Relaxed structures from a DFT study of the fcc Cu(111) / 7.5 N atoms per nm² / fcc Cu(111) junction

They can include metastable forms and reference structures, such as a clean host or a free molecule. Learned potentials proposed many of the starting structures, and made any amorphous part.

The stack (Cu119N5), relaxed in r2SCAN under constraints:
124
Lattice="8.7588 0 0 -4.3794 7.5854 0 0 0 33" pbc="T T F"
Cu 2.92 0 6.5
Cu 7.299 0 6.5
Cu 0.73 1.264 6.5
Cu 5.109 1.264 6.5
Cu -1.46 2.528 6.5
Cu 2.92 2.528 6.5
Cu 0.73 3.793 6.5
Cu 5.109 3.793 6.5
Cu -1.46 5.057 6.5
Cu 2.92 5.057 6.5
Cu -3.65 6.321 6.5
Cu 0.73 6.321 6.5
Cu 1.46 0 8.564
Cu 5.839 0 8.564
Cu -0.73 1.264 8.564
Cu 3.65 1.264 8.564
Cu 1.46 2.528 8.564
Cu 5.839 2.528 8.564
Cu -0.73 3.793 8.564
Cu 3.65 3.793 8.564
Cu -2.92 5.057 8.564
Cu 1.46 5.057 8.564
Cu -0.73 6.321 8.564
Cu 3.65 6.321 8.564
Cu 0.007 0.001 10.624
Cu 4.387 0.003 10.621
Cu 2.19 1.269 10.628
Cu 6.571 1.262 10.622
Cu 0.002 2.525 10.62
Cu 4.386 2.522 10.63
Cu -2.18 3.789 10.62
Cu 2.203 3.796 10.623
Cu 0.007 5.063 10.617
Cu 4.386 5.06 10.625
Cu -2.189 6.323 10.621
Cu 2.198 6.32 10.618
Cu 2.933 0.011 12.684
Cu 0.729 1.264 12.703
Cu 5.124 1.257 12.709
Cu 2.933 2.532 12.686
Cu 7.298 2.511 12.685
Cu 0.741 3.788 12.669
Cu 5.119 3.796 12.688
Cu -1.449 5.061 12.662
Cu 2.936 5.068 12.692
Cu -3.642 6.337 12.698
Cu 0.753 6.328 12.676
Cu 2.929 7.584 12.678
Cu -0.698 3.709 14.706
Cu 1.478 5.076 14.724
Cu 5.778 5.07 14.749
Cu -0.672 6.394 14.725
Cu 1.46 0.012 14.769
Cu 3.684 1.244 14.8
Cu 8.027 1.242 14.786
Cu 1.398 2.536 14.769
Cu 5.844 2.509 14.768
Cu 3.674 3.87 14.773
Cu 3.652 6.338 14.784
Cu 1.488 7.577 14.79
N 2.871 2.624 15.949
N -1.403 5.039 15.899
Cu 6.6 1.155 16.882
Cu 2.238 6.293 16.886
Cu 4.333 7.546 16.881
Cu -0.02 2.454 16.986
Cu 6.586 3.757 17.016
Cu 0.13 4.942 16.971
Cu 4.361 5.057 16.991
Cu -2.141 6.313 17.025
Cu 0.052 7.557 16.991
Cu 2.174 1.34 17.066
Cu 4.325 2.57 17.072
N 5.863 2.442 18.115
N 1.603 4.938 18.058
N -2.932 7.572 18.12
Cu 0.772 3.687 19.231
Cu 0.77 6.28 19.226
Cu 2.962 7.517 19.211
Cu 5.125 1.134 19.309
Cu 0.729 1.268 19.334
Cu -1.362 2.473 19.296
Cu 2.971 2.462 19.335
Cu 5.138 3.788 19.307
Cu -1.396 4.999 19.281
Cu 3.03 4.982 19.275
Cu 5.129 6.213 19.302
Cu -1.361 7.521 19.286
Cu 1.513 7.513 21.348
Cu 3.7 1.197 21.379
Cu 8.063 1.192 21.362
Cu 1.504 2.474 21.372
Cu 5.887 2.466 21.387
Cu -0.675 3.73 21.354
Cu 3.7 3.737 21.374
Cu -2.862 4.999 21.367
Cu 1.508 4.994 21.365
Cu -0.671 6.259 21.351
Cu 3.694 6.264 21.353
Cu -2.867 7.525 21.389
Cu 2.244 1.203 23.422
Cu 6.624 1.203 23.422
Cu 0.054 2.467 23.422
Cu 4.434 2.467 23.422
Cu -2.135 3.732 23.422
Cu 2.244 3.732 23.422
Cu 0.054 4.996 23.422
Cu 4.434 4.996 23.422
Cu -2.135 6.26 23.422
Cu 2.244 6.26 23.422
Cu -4.325 7.524 23.422
Cu 0.054 7.524 23.422
Cu 0.784 1.203 25.486
Cu 5.164 1.203 25.486
Cu -1.405 2.467 25.486
Cu 2.974 2.467 25.486
Cu 0.784 3.732 25.486
Cu 5.164 3.732 25.486
Cu -1.405 4.996 25.486
Cu 2.974 4.996 25.486
Cu -3.595 6.26 25.486
Cu 0.784 6.26 25.486
Cu -1.405 7.524 25.486
Cu 2.974 7.524 25.486

The stack (Cu117N5), relaxed in r2SCAN under constraints:
122
Lattice="8.7588 0 0 -4.3794 7.5854 0 0 0 33" pbc="T T F"
Cu 2.92 0 6.5
Cu 7.299 0 6.5
Cu 0.73 1.264 6.5
Cu 5.109 1.264 6.5
Cu -1.46 2.528 6.5
Cu 2.92 2.528 6.5
Cu 0.73 3.793 6.5
Cu 5.109 3.793 6.5
Cu -1.46 5.057 6.5
Cu 2.92 5.057 6.5
Cu -3.65 6.321 6.5
Cu 0.73 6.321 6.5
Cu 1.46 0 8.564
Cu 5.839 0 8.564
Cu -0.73 1.264 8.564
Cu 3.65 1.264 8.564
Cu 1.46 2.528 8.564
Cu 5.839 2.528 8.564
Cu -0.73 3.793 8.564
Cu 3.65 3.793 8.564
Cu -2.92 5.057 8.564
Cu 1.46 5.057 8.564
Cu -0.73 6.321 8.564
Cu 3.65 6.321 8.564
Cu 4.389 0.006 10.613
Cu 2.197 1.264 10.626
Cu 6.573 1.264 10.624
Cu 0.007 2.529 10.622
Cu 4.386 2.528 10.623
Cu -2.183 3.793 10.642
Cu 2.189 3.793 10.612
Cu 0.007 5.057 10.622
Cu 4.386 5.058 10.623
Cu -2.186 6.322 10.624
Cu 2.197 6.322 10.626
Cu -4.37 7.58 10.613
Cu 2.946 0 12.674
Cu 7.325 0 12.674
Cu 0.735 1.252 12.674
Cu 5.131 1.279 12.704
Cu -1.444 2.522 12.693
Cu 2.924 2.543 12.673
Cu 0.724 3.793 12.704
Cu 5.114 3.793 12.693
Cu 2.924 5.043 12.673
Cu -1.444 5.065 12.693
Cu -3.628 6.308 12.705
Cu 0.735 6.334 12.674
Cu 5.825 0.072 14.727
Cu 3.73 1.282 14.722
Cu 1.419 2.582 14.723
Cu 1.419 5.005 14.724
Cu 3.73 6.305 14.722
Cu -2.934 7.515 14.727
Cu -0.732 1.281 14.774
Cu 5.864 2.557 14.789
Cu -0.753 3.793 14.791
Cu 3.677 3.793 14.775
Cu -2.894 5.03 14.788
Cu -0.732 6.305 14.774
N 2.201 1.265 15.923
N 2.201 6.323 15.922
Cu -1.492 2.599 16.885
Cu 5.203 3.794 16.883
Cu -1.491 4.988 16.884
Cu 7.262 0.048 17.05
Cu 0.727 1.334 17.055
Cu 2.998 2.508 17.052
Cu 2.997 5.079 17.052
Cu 0.727 6.255 17.055
Cu -1.497 7.54 17.051
N -0.769 1.352 18.142
N 3.763 3.794 18.14
N -0.769 6.235 18.142
Cu 2.2 1.266 19.317
Cu -2.18 3.794 19.258
Cu 2.2 6.323 19.317
Cu 4.399 0.014 19.356
Cu 6.527 1.262 19.403
Cu 4.414 2.481 19.4
Cu 0.041 2.575 19.399
Cu 2.187 3.794 19.356
Cu 0.042 5.013 19.4
Cu 4.414 5.107 19.4
Cu -2.231 6.327 19.403
Cu -4.36 7.574 19.356
Cu 1.464 0.008 21.426
Cu 3.657 1.26 21.425
Cu 1.476 2.532 21.425
Cu 5.853 2.539 21.428
Cu -0.73 3.795 21.428
Cu -2.906 5.05 21.428
Cu 1.476 5.057 21.425
Cu 3.657 6.329 21.425
Cu 1.464 7.582 21.426
Cu -0.722 1.267 21.475
Cu 3.659 3.795 21.475
Cu -0.722 6.322 21.475
Cu 2.922 0.002 23.495
Cu 7.301 0.002 23.495
Cu 0.732 1.266 23.495
Cu 5.112 1.266 23.495
Cu -1.457 2.531 23.495
Cu 2.922 2.531 23.495
Cu 0.732 3.795 23.495
Cu 5.112 3.795 23.495
Cu -1.457 5.059 23.495
Cu 2.922 5.059 23.495
Cu -3.647 6.323 23.495
Cu 0.732 6.323 23.495
Cu 0.002 0.002 25.559
Cu 4.382 0.002 25.559
Cu 2.192 1.266 25.559
Cu 6.572 1.266 25.559
Cu 0.002 2.531 25.559
Cu 4.382 2.531 25.559
Cu -2.187 3.795 25.559
Cu 2.192 3.795 25.559
Cu 0.002 5.059 25.559
Cu 4.382 5.059 25.559
Cu -2.187 6.323 25.559
Cu 2.192 6.323 25.559

The stack (Cu118N5), relaxed in r2SCAN under constraints:
123
Lattice="8.7588 0 0 -4.3794 7.5854 0 0 0 33" pbc="T T F"
Cu 2.92 0 6.5
Cu 7.299 0 6.5
Cu 0.73 1.264 6.5
Cu 5.109 1.264 6.5
Cu -1.46 2.528 6.5
Cu 2.92 2.528 6.5
Cu 0.73 3.793 6.5
Cu 5.109 3.793 6.5
Cu -1.46 5.057 6.5
Cu 2.92 5.057 6.5
Cu -3.65 6.321 6.5
Cu 0.73 6.321 6.5
Cu 1.46 0 8.564
Cu 5.839 0 8.564
Cu -0.73 1.264 8.564
Cu 3.65 1.264 8.564
Cu 1.46 2.528 8.564
Cu 5.839 2.528 8.564
Cu -0.73 3.793 8.564
Cu 3.65 3.793 8.564
Cu -2.92 5.057 8.564
Cu 1.46 5.057 8.564
Cu -0.73 6.321 8.564
Cu 3.65 6.321 8.564
Cu 4.387 0.01 10.615
Cu 2.197 1.265 10.629
Cu 6.572 1.264 10.626
Cu 0.007 2.524 10.621
Cu 4.388 2.531 10.625
Cu -2.176 3.793 10.637
Cu 2.196 3.792 10.607
Cu 0.007 5.058 10.619
Cu 4.392 5.06 10.621
Cu -2.183 6.325 10.631
Cu 2.196 6.324 10.62
Cu -4.369 7.581 10.618
Cu 2.942 0.01 12.693
Cu 0.74 1.248 12.683
Cu 5.127 1.278 12.71
Cu -1.446 2.519 12.692
Cu 2.932 2.54 12.676
Cu 0.727 3.782 12.676
Cu 5.13 3.796 12.689
Cu -1.443 5.064 12.697
Cu 2.933 5.053 12.655
Cu -3.62 6.319 12.714
Cu 0.731 6.343 12.663
Cu 2.942 7.584 12.68
Cu 1.435 2.589 14.73
Cu 3.672 3.798 14.725
Cu 1.403 4.996 14.663
Cu 3.746 6.312 14.739
Cu 5.824 0.072 14.753
Cu -0.714 1.285 14.76
Cu 3.743 1.299 14.78
Cu 5.86 2.551 14.798
Cu -0.75 3.789 14.771
Cu 5.849 5.031 14.802
Cu -0.739 6.307 14.761
Cu -2.922 7.541 14.8
N 2.246 1.37 15.924
N 2.185 6.238 15.889
Cu 7.239 2.568 16.862
Cu 5.091 3.731 16.918
Cu -1.546 4.962 16.862
Cu 2.916 0.052 17.047
Cu 5.093 1.268 16.998
Cu 0.799 1.392 17.044
Cu 2.855 4.877 16.97
Cu 0.703 6.259 17.001
Cu 5.097 6.269 16.997
Cu 2.937 7.552 17.005
N -0.73 1.325 18.079
N 3.564 3.599 18.06
N -0.786 6.208 18.083
Cu 6.526 3.725 19.2
Cu 4.354 5.003 19.21
Cu 2.148 1.193 19.314
Cu 6.489 1.187 19.275
Cu 4.369 2.396 19.255
Cu 2.117 3.708 19.284
Cu -0.016 4.951 19.324
Cu 2.158 6.232 19.255
Cu -2.299 6.252 19.287
Cu 4.36 7.479 19.251
Cu -0.004 7.555 19.273
Cu -0.014 2.519 19.374
Cu 5.804 2.459 21.337
Cu 5.794 4.977 21.333
Cu 3.614 6.242 21.331
Cu 1.425 7.507 21.345
Cu 3.617 1.194 21.354
Cu 7.984 1.18 21.384
Cu 1.425 2.462 21.372
Cu -0.787 3.73 21.361
Cu 3.619 3.721 21.367
Cu 1.422 4.983 21.351
Cu -0.779 6.26 21.38
Cu -2.967 7.51 21.359
Cu 0.683 1.193 23.411
Cu 5.063 1.193 23.411
Cu 2.873 2.457 23.411
Cu 7.253 2.457 23.411
Cu 0.683 3.721 23.411
Cu 5.063 3.721 23.411
Cu -1.506 4.986 23.411
Cu 2.873 4.986 23.411
Cu 0.683 6.25 23.411
Cu 5.063 6.25 23.411
Cu -1.506 7.514 23.411
Cu 2.873 7.514 23.411
Cu 2.143 1.193 25.476
Cu 6.523 1.193 25.476
Cu -0.046 2.457 25.476
Cu 4.333 2.457 25.476
Cu 2.143 3.721 25.476
Cu 6.523 3.721 25.476
Cu -0.046 4.986 25.476
Cu 4.333 4.986 25.476
Cu -2.236 6.25 25.476
Cu 2.143 6.25 25.476
Cu -0.046 7.514 25.476
Cu 4.333 7.514 25.476

The stack (Cu119N5), relaxed in r2SCAN under constraints:
124
Lattice="8.7588 0 0 -4.3794 7.5854 0 0 0 33" pbc="T T F"
Cu 2.92 0 6.5
Cu 7.299 0 6.5
Cu 0.73 1.264 6.5
Cu 5.109 1.264 6.5
Cu -1.46 2.528 6.5
Cu 2.92 2.528 6.5
Cu 0.73 3.793 6.5
Cu 5.109 3.793 6.5
Cu -1.46 5.057 6.5
Cu 2.92 5.057 6.5
Cu -3.65 6.321 6.5
Cu 0.73 6.321 6.5
Cu 1.46 0 8.564
Cu 5.839 0 8.564
Cu -0.73 1.264 8.564
Cu 3.65 1.264 8.564
Cu 1.46 2.528 8.564
Cu 5.839 2.528 8.564
Cu -0.73 3.793 8.564
Cu 3.65 3.793 8.564
Cu -2.92 5.057 8.564
Cu 1.46 5.057 8.564
Cu -0.73 6.321 8.564
Cu 3.65 6.321 8.564
Cu 4.394 0.007 10.61
Cu 2.199 1.265 10.619
Cu 6.579 1.262 10.625
Cu 0.004 2.529 10.62
Cu 4.39 2.532 10.631
Cu -2.183 3.793 10.642
Cu 2.193 3.793 10.61
Cu 0.004 5.057 10.62
Cu 4.39 5.054 10.631
Cu -2.18 6.324 10.625
Cu 2.199 6.321 10.619
Cu -4.365 7.579 10.61
Cu 2.954 0.013 12.673
Cu 0.745 1.252 12.666
Cu 5.139 1.287 12.692
Cu -1.447 2.527 12.698
Cu 2.931 2.553 12.674
Cu 0.732 3.793 12.678
Cu 5.104 3.793 12.735
Cu 2.931 5.034 12.674
Cu -1.447 5.059 12.697
Cu -3.62 6.3 12.692
Cu 0.745 6.334 12.666
Cu 2.954 7.573 12.673
Cu 5.83 0.089 14.74
Cu -0.714 1.264 14.742
Cu 3.77 1.337 14.713
Cu 1.415 2.598 14.705
Cu 1.415 4.99 14.705
Cu -0.714 6.324 14.742
Cu 3.77 6.25 14.714
Cu -2.928 7.498 14.74
Cu 5.876 2.563 14.796
Cu -0.733 3.794 14.792
Cu -2.883 5.025 14.796
N 2.236 1.308 15.852
N 2.236 6.28 15.852
Cu -1.468 2.583 16.888
Cu 5.208 3.794 16.89
Cu -1.468 5.005 16.888
Cu 7.328 0.004 16.998
Cu 0.756 1.272 17.009
Cu 5.153 1.303 16.996
Cu 0.721 3.794 16.999
Cu -3.605 6.285 16.996
Cu 0.756 6.316 17.009
Cu -1.431 7.584 16.999
Cu 2.948 2.525 17.066
Cu 2.948 5.063 17.066
N -0.725 1.299 18.132
N 3.752 3.794 18.14
N -0.725 6.289 18.132
Cu 4.435 0.043 19.312
Cu 2.22 1.265 19.329
Cu 6.542 1.265 19.343
Cu 0.063 2.583 19.334
Cu -2.154 3.794 19.263
Cu 2.179 3.794 19.32
Cu 0.063 5.006 19.335
Cu -2.217 6.324 19.343
Cu 2.22 6.324 19.329
Cu -4.324 7.546 19.312
Cu 4.444 2.475 19.356
Cu 4.444 5.113 19.356
Cu 1.489 0.002 21.404
Cu 5.869 0.002 21.404
Cu -0.697 1.266 21.422
Cu 3.68 1.263 21.407
Cu 1.492 2.53 21.403
Cu 5.878 2.538 21.402
Cu -0.704 3.795 21.397
Cu 3.678 3.795 21.429
Cu -2.881 5.051 21.402
Cu 1.493 5.059 21.403
Cu -0.697 6.324 21.422
Cu 3.68 6.327 21.406
Cu 2.945 0.002 23.463
Cu 7.324 0.002 23.463
Cu 0.755 1.267 23.463
Cu 5.135 1.267 23.463
Cu -1.434 2.531 23.463
Cu 2.945 2.531 23.463
Cu 0.755 3.795 23.463
Cu 5.135 3.795 23.463
Cu -1.434 5.059 23.463
Cu 2.945 5.059 23.463
Cu -3.624 6.324 23.463
Cu 0.755 6.324 23.463
Cu 0.025 0.002 25.527
Cu 4.405 0.002 25.527
Cu 2.215 1.267 25.527
Cu 6.595 1.267 25.527
Cu 0.025 2.531 25.527
Cu 4.405 2.531 25.527
Cu -2.164 3.795 25.527
Cu 2.215 3.795 25.527
Cu 0.025 5.059 25.527
Cu 4.405 5.059 25.527
Cu -2.164 6.324 25.527
Cu 2.215 6.324 25.527

The stack (Cu118N5), relaxed in r2SCAN under constraints:
123
Lattice="8.7588 0 0 -4.3794 7.5854 0 0 0 33" pbc="T T F"
Cu 2.92 0 6.5
Cu 7.299 0 6.5
Cu 0.73 1.264 6.5
Cu 5.109 1.264 6.5
Cu -1.46 2.528 6.5
Cu 2.92 2.528 6.5
Cu 0.73 3.793 6.5
Cu 5.109 3.793 6.5
Cu -1.46 5.057 6.5
Cu 2.92 5.057 6.5
Cu -3.65 6.321 6.5
Cu 0.73 6.321 6.5
Cu 1.46 0 8.564
Cu 5.839 0 8.564
Cu -0.73 1.264 8.564
Cu 3.65 1.264 8.564
Cu 1.46 2.528 8.564
Cu 5.839 2.528 8.564
Cu -0.73 3.793 8.564
Cu 3.65 3.793 8.564
Cu -2.92 5.057 8.564
Cu 1.46 5.057 8.564
Cu -0.73 6.321 8.564
Cu 3.65 6.321 8.564
Cu 0.002 0.002 10.62
Cu 2.197 1.268 10.625
Cu 6.575 1.265 10.623
Cu -0.002 2.532 10.627
Cu 4.379 2.53 10.622
Cu 2.196 3.784 10.634
Cu 6.568 3.789 10.62
Cu 0.013 5.058 10.622
Cu 4.389 5.053 10.623
Cu -2.181 6.327 10.615
Cu 2.197 6.322 10.621
Cu 0.008 7.584 10.618
Cu 2.944 0.008 12.679
Cu 7.308 0.015 12.689
Cu 0.744 1.275 12.689
Cu 5.113 1.271 12.666
Cu 2.934 2.52 12.725
Cu 7.295 2.527 12.703
Cu 0.74 3.788 12.683
Cu 5.106 3.776 12.695
Cu -1.449 5.051 12.669
Cu 2.928 5.058 12.689
Cu -3.63 6.324 12.657
Cu 0.747 6.329 12.686
Cu 5.84 0.022 14.741
Cu 1.523 0.071 14.731
Cu 5.876 4.976 14.714
Cu -0.704 6.339 14.723
Cu 3.595 6.336 14.719
Cu -0.733 1.269 14.769
Cu 3.682 1.255 14.809
Cu 1.49 2.511 14.818
Cu 5.827 2.505 14.793
Cu -0.794 3.792 14.768
Cu 3.649 3.778 14.792
Cu 1.484 5.131 14.756
N -3.623 6.302 15.9
N 0.669 3.918 15.954
Cu 6.516 1.206 16.845
Cu 4.411 2.412 16.93
Cu 0.094 7.529 16.87
Cu 2.243 1.243 16.995
Cu 6.554 3.721 16.986
Cu 4.408 5.018 17.016
Cu -2.056 6.219 16.963
Cu -4.337 7.575 17.019
Cu -0.017 2.599 17.063
Cu 2.117 3.886 17.067
N -0.56 6.207 18.043
N 7.968 1.218 18.094
N 3.635 3.757 18.114
Cu 5.155 1.191 19.2
Cu -1.42 4.96 19.209
Cu -1.422 7.546 19.209
Cu 0.816 1.209 19.263
Cu 2.936 2.402 19.296
Cu -1.456 2.538 19.315
Cu 0.781 3.734 19.325
Cu 5.201 3.734 19.281
Cu -3.592 6.269 19.267
Cu 0.832 6.252 19.298
Cu 2.947 7.49 19.342
Cu 2.954 5.048 19.365
Cu 3.7 1.194 21.339
Cu -2.869 4.998 21.343
Cu -2.864 7.53 21.339
Cu -0.675 1.219 21.39
Cu 1.508 2.465 21.368
Cu 5.874 2.459 21.351
Cu -0.691 3.745 21.361
Cu 3.701 3.723 21.394
Cu 1.504 5.006 21.378
Cu -0.694 6.263 21.365
Cu 3.708 6.27 21.375
Cu 1.501 7.531 21.353
Cu 2.242 1.208 23.418
Cu 6.621 1.208 23.418
Cu 0.052 2.472 23.418
Cu 4.431 2.472 23.418
Cu -2.138 3.736 23.418
Cu 2.242 3.736 23.418
Cu 0.052 5 23.418
Cu 4.431 5 23.418
Cu -2.138 6.264 23.418
Cu 2.242 6.264 23.418
Cu -4.327 7.529 23.418
Cu 0.052 7.529 23.418
Cu 0.782 1.208 25.483
Cu 5.161 1.208 25.483
Cu -1.408 2.472 25.483
Cu 2.972 2.472 25.483
Cu 0.782 3.736 25.483
Cu 5.161 3.736 25.483
Cu -1.408 5 25.483
Cu 2.972 5 25.483
Cu -3.597 6.264 25.483
Cu 0.782 6.264 25.483
Cu -1.408 7.529 25.483
Cu 2.972 7.529 25.483

One of the parted halves (Cu60), relaxed in r2SCAN with the first 24 atoms held:
60
Lattice="8.7588 0 0 -4.3794 7.5854 0 0 0 33" pbc="T T F"
Cu 2.92 0 6.5
Cu 7.299 0 6.5
Cu 0.73 1.264 6.5
Cu 5.109 1.264 6.5
Cu -1.46 2.528 6.5
Cu 2.92 2.528 6.5
Cu 0.73 3.793 6.5
Cu 5.109 3.793 6.5
Cu -1.46 5.057 6.5
Cu 2.92 5.057 6.5
Cu -3.65 6.321 6.5
Cu 0.73 6.321 6.5
Cu 1.46 0 8.564
Cu 5.839 0 8.564
Cu -0.73 1.264 8.564
Cu 3.65 1.264 8.564
Cu 1.46 2.528 8.564
Cu 5.839 2.528 8.564
Cu -0.73 3.793 8.564
Cu 3.65 3.793 8.564
Cu -2.92 5.057 8.564
Cu 1.46 5.057 8.564
Cu -0.73 6.321 8.564
Cu 3.65 6.321 8.564
Cu 0.001 0 10.622
Cu 4.381 0.001 10.621
Cu 2.191 1.266 10.622
Cu 6.571 1.264 10.622
Cu 0.001 2.529 10.621
Cu 4.381 2.53 10.622
Cu -2.188 3.793 10.622
Cu 2.191 3.794 10.621
Cu 0.001 5.058 10.622
Cu 4.381 5.057 10.622
Cu -2.188 6.321 10.623
Cu 2.191 6.322 10.622
Cu 2.926 0.003 12.679
Cu 7.303 0.002 12.681
Cu 0.734 1.266 12.679
Cu 5.115 1.267 12.679
Cu -1.454 2.529 12.681
Cu 2.925 2.532 12.679
Cu 0.736 3.793 12.679
Cu 5.116 3.795 12.68
Cu -1.453 5.058 12.681
Cu 2.926 5.059 12.678
Cu -3.644 6.323 12.681
Cu 0.735 6.322 12.679
Cu 1.459 0.002 14.723
Cu 5.839 0.003 14.724
Cu -0.731 1.266 14.726
Cu 3.649 1.267 14.723
Cu 1.458 2.53 14.723
Cu 5.838 2.531 14.725
Cu -0.73 3.795 14.727
Cu 3.649 3.795 14.721
Cu -2.921 5.06 14.727
Cu 1.458 5.059 14.722
Cu -0.731 6.324 14.723
Cu 3.648 6.324 14.725

One of the parted halves (Cu60N5), relaxed in r2SCAN with the first 24 atoms held:
65
Lattice="8.7588 0 0 -4.3794 7.5854 0 0 0 33" pbc="T T F"
Cu 2.923 0.002 23.489
Cu 7.302 0.002 23.489
Cu 0.733 1.267 23.489
Cu 5.112 1.267 23.489
Cu -1.457 2.531 23.489
Cu 2.923 2.531 23.489
Cu 0.733 3.795 23.489
Cu 5.112 3.795 23.489
Cu -1.457 5.059 23.489
Cu 2.923 5.059 23.489
Cu -3.647 6.324 23.489
Cu 0.733 6.324 23.489
Cu 0.003 0.002 25.554
Cu 4.382 0.002 25.554
Cu 2.193 1.267 25.554
Cu 6.572 1.267 25.554
Cu 0.003 2.531 25.554
Cu 4.382 2.531 25.554
Cu -2.187 3.795 25.554
Cu 2.193 3.795 25.554
Cu 0.003 5.059 25.554
Cu 4.382 5.059 25.554
Cu -2.187 6.324 25.554
Cu 2.193 6.324 25.554
N 2.329 5.059 15.413
Cu 3.619 3.868 16.007
Cu 3.619 6.25 16.008
Cu 1.165 3.854 16.276
Cu 1.165 6.262 16.278
Cu 4.709 1.12 17.007
Cu 0.33 1.412 17.008
Cu 6.66 2.819 17.148
N 4.814 3.013 17.145
N -3.945 7.104 17.147
Cu -2.098 7.299 17.148
N -0.287 3.175 17.23
N -0.287 6.942 17.232
Cu -0.794 5.058 17.322
Cu 6.983 0.262 17.413
Cu 2.604 2.271 17.413
Cu 5.365 5.058 17.358
Cu 0.01 2.613 19.192
Cu 4.405 2.605 19.158
Cu 0.01 7.506 19.192
Cu 4.405 7.513 19.158
Cu 2.217 3.792 19.402
Cu -2.176 3.856 19.43
Cu -2.176 6.262 19.43
Cu 2.216 6.327 19.401
Cu 2.167 1.218 19.451
Cu 6.547 1.315 19.451
Cu 0.09 5.06 19.547
Cu 4.347 5.059 19.543
Cu 5.833 0.01 21.416
Cu -0.683 1.266 21.352
Cu 3.697 1.267 21.351
Cu 1.453 2.523 21.416
Cu 5.84 2.542 21.43
Cu -0.712 3.765 21.447
Cu 3.663 3.751 21.45
Cu -0.712 6.353 21.447
Cu 3.663 6.367 21.45
Cu -2.918 7.577 21.431
Cu -2.895 5.059 21.483
Cu 1.515 5.059 21.472

One of the parted halves (Cu72N5), relaxed in r2SCAN with the first 24 atoms held:
77
Lattice="8.7588 0 0 -4.3794 7.5854 0 0 0 33" pbc="T T F"
Cu 2.92 0 6.5
Cu 7.299 0 6.5
Cu 0.73 1.264 6.5
Cu 5.109 1.264 6.5
Cu -1.46 2.528 6.5
Cu 2.92 2.528 6.5
Cu 0.73 3.793 6.5
Cu 5.109 3.793 6.5
Cu -1.46 5.057 6.5
Cu 2.92 5.057 6.5
Cu -3.65 6.321 6.5
Cu 0.73 6.321 6.5
Cu 1.46 0 8.564
Cu 5.839 0 8.564
Cu -0.73 1.264 8.564
Cu 3.65 1.264 8.564
Cu 1.46 2.528 8.564
Cu 5.839 2.528 8.564
Cu -0.73 3.793 8.564
Cu 3.65 3.793 8.564
Cu -2.92 5.057 8.564
Cu 1.46 5.057 8.564
Cu -0.73 6.321 8.564
Cu 3.65 6.321 8.564
Cu 4.39 0.01 10.601
Cu 2.187 1.271 10.606
Cu 6.585 1.253 10.647
Cu -0.003 2.531 10.625
Cu 4.391 2.528 10.615
Cu 2.2 3.802 10.622
Cu 6.575 3.78 10.632
Cu 0.002 5.057 10.612
Cu 4.389 5.05 10.637
Cu -2.194 6.314 10.613
Cu 2.207 6.325 10.631
Cu -4.374 7.58 10.627
Cu 0.734 6.329 12.636
Cu -1.449 7.576 12.621
Cu 0.717 1.281 12.67
Cu 5.134 1.282 12.7
Cu 2.934 2.523 12.659
Cu 7.293 2.508 12.741
Cu 0.745 3.796 12.664
Cu 5.128 3.784 12.713
Cu -1.463 5.043 12.666
Cu 2.945 5.081 12.715
Cu 5.104 6.313 12.729
Cu 2.966 7.566 12.747
Cu 1.47 0.074 14.631
Cu 3.691 1.188 14.655
Cu 1.441 2.558 14.719
Cu -0.689 3.767 14.719
Cu 3.64 3.785 14.687
Cu 1.448 5.08 14.702
Cu -0.72 6.258 14.676
Cu 1.47 7.516 14.669
Cu -2.872 5.087 14.765
Cu 8 1.268 14.853
Cu 5.844 2.594 14.908
Cu 3.671 6.324 15.039
N 2.595 0.707 16.331
Cu 2.201 3.878 16.641
Cu 5.964 0.93 16.79
Cu -1.294 4.948 16.775
Cu -3.022 6.808 16.849
Cu 3.8 2.108 16.906
N 5.493 2.888 16.904
Cu 4.671 4.552 16.967
N 3.911 6.276 17.07
Cu -0.467 7.159 17.056
Cu 2.023 6.153 17.228
Cu 1.329 1.721 17.282
Cu 8.158 0.417 17.844
Cu 7.108 2.723 17.775
N 0.316 5.679 17.763
Cu 0.403 3.917 18.235
N -0.049 2.135 18.447

One of the parted halves (Cu60N2), relaxed in r2SCAN with the first 24 atoms held:
62
Lattice="8.7588 0 0 -4.3794 7.5854 0 0 0 33" pbc="T T F"
Cu 2.92 0 6.5
Cu 7.299 0 6.5
Cu 0.73 1.264 6.5
Cu 5.109 1.264 6.5
Cu -1.46 2.528 6.5
Cu 2.92 2.528 6.5
Cu 0.73 3.793 6.5
Cu 5.109 3.793 6.5
Cu -1.46 5.057 6.5
Cu 2.92 5.057 6.5
Cu -3.65 6.321 6.5
Cu 0.73 6.321 6.5
Cu 1.46 0 8.564
Cu 5.839 0 8.564
Cu -0.73 1.264 8.564
Cu 3.65 1.264 8.564
Cu 1.46 2.528 8.564
Cu 5.839 2.528 8.564
Cu -0.73 3.793 8.564
Cu 3.65 3.793 8.564
Cu -2.92 5.057 8.564
Cu 1.46 5.057 8.564
Cu -0.73 6.321 8.564
Cu 3.65 6.321 8.564
Cu 2.204 1.253 10.621
Cu 6.568 1.274 10.629
Cu 0.005 2.53 10.598
Cu 4.386 2.517 10.621
Cu -2.173 3.807 10.604
Cu 2.197 3.786 10.607
Cu 0.018 5.072 10.647
Cu 4.385 5.058 10.6
Cu -2.19 6.33 10.633
Cu 2.176 6.315 10.644
Cu 4.369 7.582 10.602
Cu 0.013 7.57 10.679
Cu 0.704 1.242 12.627
Cu 5.152 3.816 12.626
Cu 2.925 0.025 12.732
Cu 7.273 0.002 12.652
Cu 5.098 1.289 12.72
Cu 2.93 2.52 12.667
Cu -1.43 2.565 12.657
Cu 0.764 3.758 12.657
Cu 2.946 5.015 12.65
Cu -1.431 5.09 12.661
Cu 5.072 6.321 12.664
Cu 0.785 6.252 12.842
Cu 7.94 1.265 14.664
Cu 1.271 2.353 14.707
Cu 5.939 2.634 14.691
Cu -0.685 3.889 14.709
Cu 3.894 3.876 14.706
Cu -2.87 5.143 14.664
Cu 3.508 6.337 14.709
Cu -3.044 7.542 14.697
Cu 5.769 0.247 14.85
Cu -0.861 6.472 14.847
Cu 3.553 1.433 14.931
N 0.944 6.055 14.871
Cu 1.737 4.559 15.463
N 2.669 2.964 15.755
